Relaxed point defects in TiCu4S4 (I-42m)

Each is one defect in a periodic cell, named by the atoms that it adds and removes. Nearby atoms may have rearranged, and its site needn't be the most stable one. Unless it was free, the lattice is the bulk crystal's, which may come from another functional.

P in place of one S atom (Cu24PS23Ti6, charge -1), loosely relaxed in r2SCAN:
54
Lattice="2.7063 -8.1188 -5.2774 2.7063 8.1188 -5.2774 8.1188 -2.7063 5.2774" pbc="T T T"
Cu 5.449 0.043 -7.871
S 4.026 -4.029 -6.6
S 6.789 -1.383 -6.595
S 4.024 1.377 -6.587
Ti 2.725 -8.103 -5.274
Cu 2.731 -5.425 -5.256
Cu 5.413 -2.708 -5.277
Ti 8.117 -2.707 -5.277
Cu 10.828 -2.71 -5.292
Cu 2.706 -0.002 -5.273
Cu 8.124 0 -5.283
Ti 2.706 2.702 -5.272
Cu 5.415 2.711 -5.281
P 4.045 -6.789 -3.968
S 12.193 -4.045 -3.959
S 4.028 -1.391 -3.957
S 9.445 -1.386 -3.962
S 6.8 1.38 -3.961
S 4.028 4.029 -3.954
S 6.807 -4.025 -3.949
Cu 5.365 -5.472 -2.767
Cu 10.828 -5.416 -2.725
Cu 5.41 -0.008 -2.728
Cu 10.831 -0.018 -2.727
Cu 5.403 5.419 -2.72
Cu 8.122 -8.116 -2.55
Cu 8.127 -2.703 -2.551
Cu 2.713 -2.714 -2.546
Cu 2.711 2.705 -2.544
Cu 8.122 2.699 -2.548
S 9.49 -9.506 -1.349
S 6.741 -6.73 -1.315
S 4.106 -4.093 -1.322
S 9.504 -4.091 -1.321
S 1.319 -1.348 -1.343
S 6.733 -1.326 -1.32
S 4.102 1.314 -1.331
S 9.509 1.309 -1.331
S 6.726 4.087 -1.329
Ti 5.419 -5.412 -0.007
Cu 8.122 -5.414 0.005
Ti 10.823 -5.423 -0.001
Cu 5.412 -2.709 0.005
Cu 2.696 0.016 0.014
Ti 5.405 -0.004 -0.001
Cu 8.119 0.001 -0.002
Cu 5.412 2.706 -0.004
Cu 10.821 2.706 -0.008
S 9.505 -6.739 1.319
S 6.733 -4.095 1.325
S 4.094 -1.326 1.316
S 9.5 -1.325 1.327
S 6.73 1.322 1.315
Cu 8.11 -2.725 2.556

P in place of one S atom (Cu24PS23Ti6, charge +1, atomic moments summing to 1.6 μB), loosely relaxed in r2SCAN:
54
Lattice="2.7063 -8.1188 -5.2774 2.7063 8.1188 -5.2774 8.1188 -2.7063 5.2774" pbc="T T T"
Cu 5.442 0.022 -7.842
S 4.019 -4.035 -6.595
S 6.795 -1.382 -6.598
S 4.033 1.38 -6.601
Cu 2.71 -5.419 -5.265
Cu 8.12 -5.412 -5.275
Ti 2.712 -2.699 -5.275
Cu 5.419 -2.709 -5.274
Ti 8.12 -2.707 -5.264
Cu 10.813 -2.697 -5.283
Cu 2.714 0.003 -5.276
Cu 8.119 0.002 -5.274
Ti 2.713 2.709 -5.277
Cu 5.417 2.711 -5.278
Ti 8.122 2.705 -5.268
Cu 2.715 5.404 -5.281
P 4.031 -6.798 -3.988
S 12.21 -4.028 -3.969
S 4.024 -1.391 -3.954
S 6.797 1.382 -3.951
S 4.034 4.033 -3.955
S 6.797 -4.033 -3.944
S 9.435 -1.385 -3.947
Cu 5.344 -5.5 -2.782
Cu 10.835 -5.406 -2.748
Cu 5.412 -0.023 -2.735
Cu 10.822 -0.01 -2.728
Cu 5.406 5.404 -2.713
Cu 2.717 2.718 -2.552
Cu 8.123 -8.138 -2.538
Cu 2.707 -2.716 -2.534
Cu 8.12 -2.713 -2.539
Cu 8.12 2.701 -2.542
S 9.498 -9.517 -1.348
S 6.731 -6.727 -1.319
S 4.111 -4.101 -1.329
S 9.515 -4.097 -1.325
S 1.318 -1.33 -1.345
S 6.732 -1.32 -1.313
S 4.098 1.312 -1.328
S 9.512 1.32 -1.324
S 6.732 4.089 -1.313
Cu 8.122 -5.406 0
Cu 5.416 -2.707 -0.002
Cu 2.702 0.01 -0.001
Ti 5.422 0.003 0.006
Cu 8.124 0.009 0.001
Ti 10.804 5.39 -0.04
S 9.507 -6.739 1.317
S 6.733 -4.091 1.332
S 4.087 -1.321 1.319
S 9.518 -1.316 1.316
S 6.728 1.322 1.334
Cu 8.131 -2.7 2.516

P in place of one S atom (Cu24PS23Ti6, charge +3), loosely relaxed in r2SCAN:
54
Lattice="2.7063 -8.1188 -5.2774 2.7063 8.1188 -5.2774 8.1188 -2.7063 5.2774" pbc="T T T"
Cu 5.452 0.021 -7.824
S 4.01 -4.046 -6.598
S 6.804 -1.383 -6.613
S 4.022 1.385 -6.608
Cu 2.711 -5.418 -5.268
Ti 2.717 -2.691 -5.288
Cu 5.422 -2.72 -5.298
Ti 8.118 -2.701 -5.263
Cu 10.806 -2.696 -5.29
Cu 2.71 0.005 -5.28
Cu 8.111 0.007 -5.276
Ti 2.71 2.715 -5.286
Cu 5.41 2.714 -5.285
Cu 2.714 5.404 -5.287
P 4.027 -6.795 -3.986
S 6.795 -4.027 -3.952
S 12.22 -4.016 -3.971
S 4.023 -1.392 -3.965
S 6.808 1.396 -3.953
S 4.023 4.033 -3.957
S 9.426 -1.384 -3.946
Cu 5.34 -5.494 -2.793
Cu 10.84 -5.417 -2.776
Cu 5.422 -0.02 -2.769
Cu 10.824 -0.008 -2.754
Cu 5.411 5.395 -2.742
Cu 8.122 -8.142 -2.531
Cu 2.702 -2.703 -2.525
Cu 8.115 -2.714 -2.527
Cu 2.717 2.721 -2.548
Cu 8.117 2.717 -2.532
S 9.493 -9.515 -1.351
S 1.306 -1.313 -1.355
S 6.72 -6.717 -1.324
S 4.11 -4.098 -1.337
S 9.523 -4.103 -1.34
S 6.723 -1.31 -1.319
S 4.101 1.307 -1.343
S 9.519 1.323 -1.337
S 6.724 4.098 -1.315
Ti 5.414 -5.401 0.005
Cu 8.122 -5.402 -0.004
Cu 5.412 -2.699 -0.008
Cu 2.698 0.025 -0.011
Ti 5.421 0.01 -0.001
Cu 8.122 0.02 -0.005
Cu 5.409 2.708 -0.003
S 9.521 -6.735 1.31
S 6.725 -4.084 1.333
S 4.081 -1.301 1.318
S 9.521 -1.303 1.308
S 6.712 1.33 1.335
Cu 8.132 -2.676 2.498
Ti 8.088 -2.728 5.227

P in place of one S atom (Cu24PS23Ti6, charge +2, atomic moments summing to 0.8 μB), loosely relaxed in r2SCAN:
54
Lattice="2.7063 -8.1188 -5.2774 2.7063 8.1188 -5.2774 8.1188 -2.7063 5.2774" pbc="T T T"
Cu 5.437 0.031 -7.822
S 4 -4.02 -6.592
S 6.789 -1.372 -6.585
S 4.023 1.398 -6.595
Cu 2.717 -5.408 -5.259
Cu 8.125 -5.401 -5.267
Ti 2.71 -2.684 -5.261
Cu 5.418 -2.71 -5.266
Cu 10.803 -2.696 -5.275
Cu 2.714 0.014 -5.271
Cu 8.116 0.006 -5.265
Ti 2.71 2.72 -5.263
Cu 5.416 2.714 -5.271
Ti 8.12 2.714 -5.253
Cu 2.717 5.411 -5.27
Ti 8.115 -2.696 -5.25
P 4.017 -6.796 -3.953
S 12.211 -4.014 -3.955
S 6.799 -4.023 -3.929
S 4.02 -1.386 -3.939
S 9.432 -1.375 -3.931
S 6.801 1.394 -3.937
S 4.03 4.037 -3.938
Cu 5.34 -5.497 -2.777
Cu 10.825 -5.373 -2.733
Cu 5.412 -0.019 -2.735
Cu 10.816 0.016 -2.717
Cu 5.396 5.42 -2.709
Cu 8.123 -8.136 -2.529
Cu 2.691 -2.685 -2.504
Cu 8.115 -2.696 -2.52
Cu 2.711 2.734 -2.522
Cu 8.114 2.715 -2.524
S 9.49 -9.5 -1.327
S 6.722 -6.716 -1.31
S 4.11 -4.096 -1.321
S 9.503 -4.086 -1.31
S 1.305 -1.299 -1.329
S 6.724 -1.304 -1.302
S 4.108 1.322 -1.33
S 9.512 1.336 -1.313
S 6.72 4.11 -1.309
Cu 8.123 -5.409 0.009
Cu 5.412 -2.699 0.004
Ti 5.424 0.022 0.016
Cu 8.128 0.021 0.007
Cu 2.703 0.052 -0.002
Ti 10.792 5.403 -0.023
S 9.522 -6.732 1.341
S 6.732 -4.082 1.348
S 4.076 -1.297 1.324
S 9.523 -1.299 1.334
S 6.729 1.337 1.351
Cu 8.125 -2.659 2.528

P in place of one S atom (Cu64PS63Ti16, atomic moments summing to 0.8 μB), relaxed in r2SCAN:
144
Lattice="0 -10.8251 -10.5548 -10.8251 0 -10.5548 10.8251 0 -10.5548" pbc="T T T"
Cu 0.033 -10.777 -28.989
S -1.388 -9.45 -27.705
Cu -0.001 -8.121 -26.387
S -4.028 -9.438 -25.065
S 1.388 -9.438 -25.062
S -1.384 -6.799 -25.066
Cu -0.002 -5.415 -23.843
Cu -2.707 -8.118 -23.662
Cu 2.707 -8.118 -23.656
S -6.717 -9.499 -22.458
S -1.324 -9.503 -22.434
S 4.088 -9.503 -22.432
S -4.092 -6.736 -22.433
S 1.322 -6.737 -22.433
S -1.326 -4.098 -22.439
Cu -8.139 -10.766 -21.14
Ti -5.413 -10.821 -21.12
Cu -5.415 -8.115 -21.105
Cu -0.002 -8.119 -21.107
Cu 5.412 -8.12 -21.104
Cu -2.708 -5.413 -21.108
Ti -0.002 -5.415 -21.114
Cu 2.705 -5.414 -21.105
Cu -0.009 -2.719 -21.113
Ti -0.012 -0.025 -21.116
P -9.498 -9.5 -19.793
S -4.095 -9.505 -19.786
S 1.321 -9.505 -19.786
S 6.733 -9.509 -19.785
S -6.731 -6.733 -19.776
S -1.324 -6.734 -19.785
S 4.09 -6.734 -19.784
S -4.092 -4.094 -19.784
S 1.317 -4.094 -19.786
S -1.34 -1.348 -19.783
Cu -8.188 -8.193 -18.593
Cu -2.71 -8.121 -18.564
Cu 2.704 -8.121 -18.563
Cu 8.121 -8.122 -18.563
Cu -2.711 -2.711 -18.555
Cu 2.701 -2.701 -18.568
Cu -5.413 -5.414 -18.379
Cu -0.002 -5.411 -18.383
Cu 5.411 -5.413 -18.381
S -6.797 -9.433 -17.151
S -1.385 -9.442 -17.156
S 4.028 -9.443 -17.156
S -9.435 -6.797 -17.151
S -4.029 -6.796 -17.153
S 1.381 -6.797 -17.156
S 6.797 -6.799 -17.161
S -6.795 -4.028 -17.153
S 4.024 -4.025 -17.163
S 1.371 -1.379 -17.157
S -1.387 -4.034 -17.15
S -4.034 -1.388 -17.149
Ti -8.114 -8.111 -15.826
Cu -5.412 -8.12 -15.828
Ti -2.706 -8.118 -15.836
Cu -0.001 -8.12 -15.828
Ti 2.707 -8.117 -15.837
Cu 5.412 -8.119 -15.833
Ti 8.119 -8.121 -15.838
Cu -8.12 -5.411 -15.828
Cu -2.706 -5.414 -15.824
Cu 2.706 -5.41 -15.833
Cu 8.117 -5.414 -15.83
Cu -5.414 -2.707 -15.824
Ti -2.709 -2.709 -15.833
Cu -0.003 -2.706 -15.83
Ti 2.701 -2.701 -15.843
Cu 5.409 -2.708 -15.831
Cu -2.708 -0.004 -15.826
Cu 2.703 0.001 -15.832
S -4.027 -9.439 -14.507
S 1.387 -9.439 -14.509
S -6.794 -6.794 -14.502
S -1.387 -6.801 -14.504
S 4.03 -6.795 -14.514
S -9.439 -4.028 -14.507
S -4.029 -4.029 -14.502
S 1.385 -4.026 -14.512
S 6.794 -4.03 -14.51
S -6.799 -1.387 -14.506
S -1.387 -1.388 -14.504
S 4.025 -1.385 -14.511
Cu -5.412 -5.413 -13.278
Cu -0.003 -5.404 -13.292
Cu 5.411 -5.414 -13.283
Cu -5.404 -0.005 -13.296
Cu 0 0 -13.288
Cu 5.408 -0.001 -13.289
Cu -2.698 -8.134 -13.096
Cu 2.71 -8.116 -13.111
Cu -8.124 -2.704 -13.101
Cu -2.706 -2.709 -13.101
Cu 2.707 -2.709 -13.11
Cu 8.117 -2.709 -13.108
S -1.333 -9.519 -11.886
S -4.09 -6.738 -11.876
S 1.327 -6.72 -11.895
S -6.737 -4.092 -11.876
S -1.324 -4.091 -11.874
S 4.088 -4.091 -11.877
S -9.513 -1.342 -11.895
S -4.09 -1.326 -11.876
S 1.322 -1.324 -11.879
S 6.728 -1.324 -11.884
Cu 0.033 -8.129 -10.582
Ti -5.413 -5.413 -10.556
Cu -2.705 -5.415 -10.551
Ti 0.004 -5.411 -10.558
Ti 5.411 -5.413 -10.553
Cu -5.42 -2.703 -10.55
Cu 5.413 -2.707 -10.552
Cu -2.707 -0.001 -10.552
Ti 0 0 -10.56
Cu 2.705 -0.002 -10.552
Ti 5.41 0 -10.559
Cu 8.108 -0.012 -10.55
Cu 2.709 -5.413 -10.548
Cu 0.001 -2.706 -10.55
S -1.306 -6.748 -9.239
S -4.094 -4.092 -9.229
S 1.322 -4.095 -9.227
S -6.758 -1.295 -9.246
S -1.321 -1.321 -9.231
S 4.091 -1.324 -9.23
Cu -2.708 -2.707 -8.01
Cu 2.705 -2.708 -8.007
Cu 0.001 -5.42 -7.825
Cu -5.422 0.001 -7.832
Cu 0.001 0 -7.829
Cu 5.414 -0.003 -7.828
S -1.386 -4.031 -6.603
S -4.034 -1.384 -6.605
S 1.382 -1.385 -6.6
Ti -2.711 -2.708 -5.284
Cu -0.002 -2.708 -5.276
Ti 2.707 -2.706 -5.28
Cu -2.708 -0.001 -5.277
Cu 2.706 0 -5.274
S -1.39 -1.388 -3.958
Cu 0.001 -0.002 -2.744
